Relaxed crystal structures

MnFeCo2P2 (Pmc21), relaxed in r2SCAN:
{"group": "Pmc2_1", "cell": {"a": 3.464, "b": 6.467, "c": 5.925}, "sites": [["Mn", "2a", 0, 0.0855, 0], ["Fe", "2b", 0.5, 0.1905, 0.33], ["Co", "2a", 0, 0.3165, 0.6189], ["Co", "2b", 0.5, 0.4104, 0.9386], ["P", "2a", 0, 0.3815, 0.2536], ["P", "2b", 0.5, 0.1269, 0.7033]]}

Co3P (I-4), relaxed in r2SCAN:
{"group": "I-4", "cell": {"a": 8.844, "c": 4.354}, "sites": [["Co", "8g", 0.0338, 0.1385, 0.2269], ["Co", "8g", 0.0826, 0.6052, 0.0248], ["Co", "8g", 0.167, 0.7156, 0.4999], ["P", "8g", 0.0474, 0.2065, 0.735]]}
